Relaxed structures: Pm-3m ScF3(110) on R-3m RbTmS2(10-14)

3 cells of ScF3(110) on 2 of RbTmS2(10-14), with [001] along [1-210]; the film is strained by +3.9% and −1.2% in the plane and −2.7% along its normal. The learned potential PET-MAD placed the film on the substrate, for up to three pairs of terminations. DFT then relaxed up to 6 Å on each side of the interface, with the rest of the substrate held and the rest of the film rigid, and the same atoms of each slab alone.

The interface (63 F, 14 Rb, 28 S, 21 Sc and 14 Tm atoms), relaxed in r2SCAN+rVV10:
140
Lattice="3.9817 0 0 0 17.7735 0 0 0 53.76" pbc="T T F"
Rb 0.005 6.9 7.249
Rb 0.005 15.787 7.249
S 1.992 0.661 7.306
S 1.992 9.548 7.306
S 1.991 4.309 7.74
S 1.991 13.196 7.74
Tm 0 2.396 7.753
Tm 0 11.283 7.753
S 0 2.485 10.401
S 0 11.372 10.401
Tm 1.99 4.403 10.507
Rb 1.993 8.766 10.5
Tm 1.99 13.29 10.507
Rb 1.993 17.653 10.5
S 3.981 6.242 10.717
S 3.981 15.129 10.717
S 1.991 4.356 13.293
S 1.991 13.243 13.293
Rb 0 1.751 13.524
Tm 0 6.194 13.524
Rb 0 10.637 13.524
Tm 0 15.081 13.524
S 1.991 8.032 13.756
S 1.991 16.919 13.756
S 0 6.14 16.244
S 0 15.027 16.244
Rb 1.991 3.535 16.475
Tm 1.991 7.978 16.475
Rb 1.991 12.421 16.475
Tm 1.991 16.865 16.475
S 0 0.929 16.707
S 0 9.816 16.707
S 1.991 7.924 19.194
S 1.991 16.811 19.194
Tm 0 0.875 19.426
Rb 0 5.319 19.426
Tm 0 9.762 19.426
Rb 0 14.205 19.426
S 1.991 2.713 19.658
S 1.991 11.6 19.658
S 0.015 9.731 22.093
S 3.974 0.854 22.234
Tm 2.009 11.587 22.28
Tm 1.978 2.659 22.453
Rb 1.995 7.161 22.502
S 0.025 13.472 22.479
Rb 1.996 16.037 22.491
S 3.973 4.48 22.793
S 2.035 11.551 24.849
Tm 0.023 13.226 25.148
Rb 3.978 9.08 25.275
S 1.951 2.591 25.405
Tm 0.021 4.576 25.551
Rb 3.892 17.66 25.737
S 2.007 6.334 25.847
S 1.96 15.04 25.843
F 1.974 9.428 26.941
F 0.45 12.697 27.155
F 0.355 3.999 27.58
F 3.548 1.652 27.887
Sc 1.509 2.358 28.067
F 3.93 7.843 28.101
Sc 1.942 7.972 28.139
Sc 1.486 14.072 28.233
F 3.492 14.378 28.663
F 1.514 15.831 29.25
F 1.559 0.784 29.368
F 1.895 6.373 29.371
F 2.02 3.545 29.534
F 1.753 12.498 29.456
F 1.852 9.39 29.596
Sc 1.781 11.023 30.819
F 3.77 11.038 30.825
Sc 1.658 17.037 30.81
Sc 1.851 5.109 30.872
F 3.839 5.1 30.897
F 3.648 17.052 30.866
F 1.751 0.688 32.212
F 1.751 3.65 32.212
F 1.751 6.612 32.212
F 1.751 9.574 32.212
F 1.751 12.537 32.212
F 1.751 15.499 32.212
Sc 1.751 2.169 33.599
F 3.742 2.169 33.599
Sc 1.751 8.093 33.599
F 3.742 8.093 33.599
Sc 1.751 14.018 33.599
F 3.742 14.018 33.599
F 1.751 0.688 34.986
F 1.751 3.65 34.986
F 1.751 6.612 34.986
F 1.751 9.574 34.986
F 1.751 12.537 34.986
F 1.751 15.499 34.986
Sc 1.751 5.131 36.372
F 3.742 5.131 36.372
Sc 1.751 11.055 36.372
F 3.742 11.055 36.372
Sc 1.751 16.98 36.372
F 3.742 16.98 36.372
F 1.751 0.688 37.759
F 1.751 3.65 37.759
F 1.751 6.612 37.759
F 1.751 9.574 37.759
F 1.751 12.537 37.759
F 1.751 15.499 37.759
Sc 1.751 2.169 39.146
F 3.742 2.169 39.146
Sc 1.751 8.093 39.146
F 3.742 8.093 39.146
Sc 1.751 14.018 39.146
F 3.742 14.018 39.146
F 1.751 0.688 40.533
F 1.751 3.65 40.533
F 1.751 6.612 40.533
F 1.751 9.574 40.533
F 1.751 12.537 40.533
F 1.751 15.499 40.533
F 3.744 5.136 41.842
F 3.744 11.06 41.842
F 3.744 16.985 41.842
Sc 1.753 5.129 41.901
Sc 1.753 11.054 41.901
Sc 1.753 16.978 41.901
F 1.75 0.513 43.415
F 1.75 3.758 43.363
F 1.75 6.438 43.415
F 1.75 9.683 43.363
F 1.75 12.363 43.415
F 1.75 15.607 43.363
F 3.743 2.132 44.343
F 3.743 8.057 44.343
F 3.743 13.981 44.343
Sc 1.752 2.161 44.554
Sc 1.752 8.085 44.554
Sc 1.752 14.01 44.554
F 1.747 2.247 46.38
F 1.747 8.172 46.38
F 1.747 14.096 46.38

The strained slab of Pm-3m ScF3(110) alone (63 F and 21 Sc atoms), relaxed in r2SCAN+rVV10:
84
Lattice="3.9817 0 0 0 17.7735 0 0 0 33.6" pbc="T T F"
F 1.77 2.187 6.801
F 1.77 8.118 6.801
F 1.77 14.038 6.801
Sc 1.771 2.238 8.615
Sc 1.771 8.163 8.615
Sc 1.771 14.087 8.616
F 3.762 2.253 8.873
F 3.762 8.176 8.872
F 3.762 14.101 8.873
F 1.771 0.62 9.792
F 1.771 3.882 9.765
F 1.771 6.544 9.791
F 1.771 9.805 9.766
F 1.77 12.468 9.791
F 1.771 15.731 9.765
Sc 1.771 5.197 11.273
F 3.762 5.195 11.339
Sc 1.771 11.122 11.273
F 3.762 11.119 11.339
Sc 1.771 17.046 11.273
F 3.762 17.044 11.339
F 1.77 0.753 12.642
F 1.77 3.716 12.642
F 1.77 6.678 12.642
F 1.77 9.64 12.642
F 1.77 12.602 12.642
F 1.77 15.565 12.642
Sc 1.77 2.235 14.029
F 3.761 2.235 14.029
Sc 1.77 8.159 14.029
F 3.761 8.159 14.029
Sc 1.77 14.084 14.029
F 3.761 14.084 14.029
F 1.77 0.753 15.416
F 1.77 3.716 15.416
F 1.77 6.678 15.416
F 1.77 9.64 15.416
F 1.77 12.602 15.416
F 1.77 15.565 15.416
Sc 1.77 5.197 16.802
F 3.761 5.197 16.802
Sc 1.77 11.121 16.802
F 3.761 11.121 16.802
Sc 1.77 17.046 16.802
F 3.761 17.046 16.802
F 1.77 0.753 18.189
F 1.77 3.716 18.189
F 1.77 6.678 18.189
F 1.77 9.64 18.189
F 1.77 12.602 18.189
F 1.77 15.565 18.189
Sc 1.77 2.235 19.576
F 3.761 2.235 19.576
Sc 1.77 8.159 19.576
F 3.761 8.159 19.576
Sc 1.77 14.084 19.576
F 3.761 14.084 19.576
F 1.77 0.753 20.963
F 1.77 3.716 20.963
F 1.77 6.678 20.963
F 1.77 9.64 20.963
F 1.77 12.602 20.963
F 1.77 15.565 20.963
Sc 1.772 5.195 22.331
F 3.763 5.201 22.272
Sc 1.772 11.119 22.331
F 3.763 11.126 22.272
Sc 1.772 17.044 22.331
F 3.763 17.05 22.272
F 1.77 0.579 23.845
F 1.77 3.824 23.793
F 1.77 6.504 23.845
F 1.77 9.749 23.793
F 1.77 12.428 23.845
F 1.77 15.673 23.793
F 3.763 2.198 24.773
F 3.763 8.123 24.773
F 3.763 14.047 24.773
Sc 1.771 2.226 24.985
Sc 1.771 8.151 24.985
Sc 1.771 14.075 24.985
F 1.767 2.313 26.81
F 1.767 8.238 26.81
F 1.767 14.162 26.81
